Relaxed surfaces of Mo6C8Ti2ZnGe3V2 (Cm)

Miller indices refer to the conventional cell with roughly a = 10.4 Å, b = 6.0 Å, c = 16.4 Å, beta = 90.0°. A slab's termination, or an adsorbate's site, needn't be the most stable one. Unless it was free, the lattice is the bulk crystal's, which may come from another functional.

A (001) slab (16 C, 6 Ge, 12 Mo, 4 Ti, 4 V and 2 Zn atoms), relaxed in r2SCAN with the first 20 atoms held:
44
Lattice="6.02 0 0 3.0098 5.2136 0 0 0 28.7923" pbc="T T F"
Ge 4.602 2.657 5.978
Ge 7.433 2.655 5.978
Ge 6.015 5.11 5.978
Zn 9.028 5.213 6.08
Mo 1.52 0.878 8.162
Mo 4.492 0.878 8.161
Mo 3.006 3.451 8.161
Mo 6.016 3.474 8.221
C 3.006 1.736 9.397
C 6.016 1.728 9.382
C 4.505 4.347 9.382
C 7.528 4.346 9.382
Ti 4.511 2.604 10.651
Ti 7.522 2.605 10.652
Ti 6.016 5.212 10.652
Ti 9.026 5.211 10.657
C 1.498 0.865 11.933
C 4.514 0.867 11.93
C 3.008 3.476 11.93
C 6.014 3.473 11.93
Mo 3.007 1.736 13.222
Mo 6.015 1.735 13.224
Mo 4.51 4.342 13.224
Mo 7.521 4.343 13.221
C 1.501 0.866 14.546
C 4.511 0.865 14.545
C 3.005 3.474 14.545
C 6.017 3.474 14.546
V 4.511 2.604 15.783
V 7.521 2.613 15.755
V 6.023 5.207 15.755
V 9.018 5.207 15.756
C 3.02 1.744 16.937
C 6.001 1.744 16.937
C 4.51 4.325 16.937
C 7.52 4.342 16.898
Mo 4.51 0.818 18.095
Mo 1.501 0.867 18.055
Mo 2.963 3.497 18.095
Mo 6.058 3.498 18.095
Zn 4.51 2.604 20.174
Ge 0.07 0.04 20.323
Ge 2.932 0.038 20.321
Ge 1.499 2.521 20.321

A (001) slab with F added as an adsorbate (16 C, 1 F, 6 Ge, 12 Mo, 4 Ti, 4 V and 2 Zn atoms), relaxed in r2SCAN with the first 20 atoms held:
45
Lattice="6.02 0 0 3.0098 5.2136 0 0 0 28.7923" pbc="T T F"
Ge 4.602 2.657 5.978
Ge 7.433 2.655 5.978
Ge 6.015 5.11 5.978
Zn 9.028 5.213 6.08
Mo 1.52 0.878 8.162
Mo 4.492 0.878 8.161
Mo 3.006 3.451 8.161
Mo 6.016 3.474 8.221
C 3.006 1.736 9.397
C 6.016 1.728 9.382
C 4.505 4.347 9.382
C 7.528 4.346 9.382
Ti 4.511 2.604 10.651
Ti 7.522 2.605 10.652
Ti 6.016 5.212 10.652
Ti 9.026 5.211 10.657
C 1.498 0.865 11.933
C 4.514 0.867 11.93
C 3.008 3.476 11.93
C 6.014 3.473 11.93
Mo 3.006 1.736 13.219
Mo 6.016 1.735 13.221
Mo 4.51 4.343 13.222
Mo 7.521 4.343 13.219
C 4.512 0.867 14.545
C 3.006 3.474 14.545
C 6.016 3.474 14.545
C 1.501 0.867 14.551
V 4.513 2.604 15.777
V 7.521 2.614 15.762
V 6.022 5.209 15.764
V 9.019 5.209 15.762
C 3.008 1.736 16.941
C 6.015 1.738 16.943
C 4.513 4.343 16.942
C 7.519 4.345 16.904
Mo 4.513 0.834 18.09
Mo 1.499 0.87 18.103
Mo 2.983 3.489 18.08
Mo 6.047 3.491 18.09
Zn 4.413 2.664 20.239
Ge 7.497 2.679 20.345
Ge 8.954 5.199 20.347
Ge 6.087 5.173 20.353
F 4.715 2.482 21.988

A (001) slab with F added as an adsorbate (16 C, 1 F, 6 Ge, 12 Mo, 4 Ti, 4 V and 2 Zn atoms), relaxed in r2SCAN with the first 24 atoms held:
45
Lattice="6.02 0 0 3.0098 5.2136 0 0 0 28.7923" pbc="T T F"
Ge 0.077 0.044 5.963
Ge 2.935 0.038 5.967
Ge 1.501 2.523 5.967
Zn 4.516 2.607 6.114
Mo 4.514 0.818 8.19
Mo 1.505 0.869 8.234
Mo 2.965 3.5 8.19
Mo 6.063 3.501 8.194
C 6.005 1.746 9.35
C 4.514 4.328 9.35
C 3.024 1.746 9.35
C 7.525 4.345 9.392
V 4.512 2.605 10.487
V 7.526 2.616 10.537
V 6.028 5.21 10.537
V 9.024 5.21 10.529
C 1.503 0.868 11.74
C 4.512 0.869 11.752
C 3.008 3.474 11.752
C 6.017 3.474 11.752
Mo 3.007 1.736 13.07
Mo 6.015 1.736 13.066
Mo 4.511 4.341 13.066
Mo 7.522 4.343 13.067
C 1.499 0.865 14.358
C 4.512 0.866 14.36
C 3.006 3.475 14.36
C 6.015 3.472 14.357
Ti 1.504 2.605 15.636
Ti 4.506 2.605 15.637
Ti 6.015 5.209 15.644
Ti 9.025 5.209 15.647
C 3.005 1.735 16.878
C 6.015 1.729 16.907
C 4.505 4.343 16.917
C 7.525 4.343 16.917
Mo 1.525 0.892 18.116
Mo 4.485 0.892 18.116
Mo 3.005 3.433 18.117
Mo 6.015 3.458 18.12
Ge 3.003 0.034 20.051
Zn 6.014 0.012 20.156
Ge 4.583 2.62 20.34
Ge 7.449 2.619 20.337
F 3.002 0.004 21.798

A (001) slab with F added as an adsorbate (16 C, 1 F, 6 Ge, 12 Mo, 4 Ti, 4 V and 2 Zn atoms), relaxed in r2SCAN with the first 24 atoms held:
45
Lattice="6.02 0 0 3.0098 5.2136 0 0 0 28.7923" pbc="T T F"
Ge 0.077 0.044 5.963
Ge 2.935 0.038 5.967
Ge 1.501 2.523 5.967
Zn 4.516 2.607 6.114
Mo 4.514 0.818 8.19
Mo 1.505 0.869 8.234
Mo 2.965 3.5 8.19
Mo 6.063 3.501 8.194
C 6.005 1.746 9.35
C 4.514 4.328 9.35
C 3.024 1.746 9.35
C 7.525 4.345 9.392
V 4.512 2.605 10.487
V 7.526 2.616 10.537
V 6.028 5.21 10.537
V 9.024 5.21 10.529
C 1.503 0.868 11.74
C 4.512 0.869 11.752
C 3.008 3.474 11.752
C 6.017 3.474 11.752
Mo 3.007 1.736 13.07
Mo 6.015 1.736 13.066
Mo 4.511 4.341 13.066
Mo 7.522 4.343 13.067
C 1.502 0.868 14.357
C 4.509 0.869 14.359
C 3.006 3.471 14.359
C 6.015 3.474 14.356
Ti 3.005 0.009 15.644
Ti 1.509 2.6 15.643
Ti 4.5 2.599 15.644
Ti 9.025 5.212 15.635
C 3.005 1.736 16.927
C 6.015 1.732 16.903
C 4.505 4.346 16.904
C 7.523 4.345 16.903
Mo 6.014 3.474 18.035
Mo 1.487 0.861 18.146
Mo 4.525 0.858 18.144
Mo 3.003 3.488 18.147
Ge 4.585 2.65 20.273
Ge 7.427 2.657 20.275
Ge 6.011 5.122 20.273
Zn 6.008 0.001 20.383
F 3.014 5.202 22.161

A (001) slab (16 C, 6 Ge, 12 Mo, 4 Ti, 4 V and 2 Zn atoms), relaxed in r2SCAN with the first 24 atoms held:
44
Lattice="6.02 0 0 3.0098 5.2136 0 0 0 28.7923" pbc="T T F"
Ge 0.077 0.044 5.963
Ge 2.935 0.038 5.967
Ge 1.501 2.523 5.967
Zn 4.516 2.607 6.114
Mo 4.514 0.818 8.19
Mo 1.505 0.869 8.234
Mo 2.965 3.5 8.19
Mo 6.063 3.501 8.194
C 6.005 1.746 9.35
C 4.514 4.328 9.35
C 3.024 1.746 9.35
C 7.525 4.345 9.392
V 4.512 2.605 10.487
V 7.526 2.616 10.537
V 6.028 5.21 10.537
V 9.024 5.21 10.529
C 1.503 0.868 11.74
C 4.512 0.869 11.752
C 3.008 3.474 11.752
C 6.017 3.474 11.752
Mo 3.007 1.736 13.07
Mo 6.015 1.736 13.066
Mo 4.511 4.341 13.066
Mo 7.522 4.343 13.067
C 1.501 0.867 14.357
C 4.511 0.867 14.359
C 3.007 3.473 14.359
C 6.016 3.473 14.356
Ti 3.006 0.003 15.64
Ti 1.505 2.602 15.64
Ti 4.507 2.603 15.64
Ti 9.026 5.212 15.644
C 3.006 1.737 16.896
C 6.016 1.728 16.911
C 4.504 4.347 16.912
C 7.528 4.346 16.912
Mo 1.521 0.879 18.131
Mo 4.491 0.879 18.131
Mo 3.006 3.451 18.135
Mo 6.016 3.474 18.07
Zn 6.016 0.011 20.215
Ge 4.6 2.656 20.318
Ge 7.433 2.655 20.318
Ge 6.016 5.113 20.318
